Relaxed crystal structures

La2MgCoO6 (C2), relaxed in r2SCAN+U:
{"group": "C2", "cell": {"a": 16.929, "b": 4.058, "c": 4.381, "beta": 82.21}, "sites": [["Co", "2a", 0, 0, 0], ["Mg", "2b", 0, 0.5405, 0.5], ["La", "4c", 0.1794, 0.2992, 0.7897], ["O", "4c", 0.0621, 0.2485, 0.206], ["O", "4c", 0.0721, 0.7761, 0.7393], ["O", "4c", 0.2443, 0.2998, 0.2483]]}
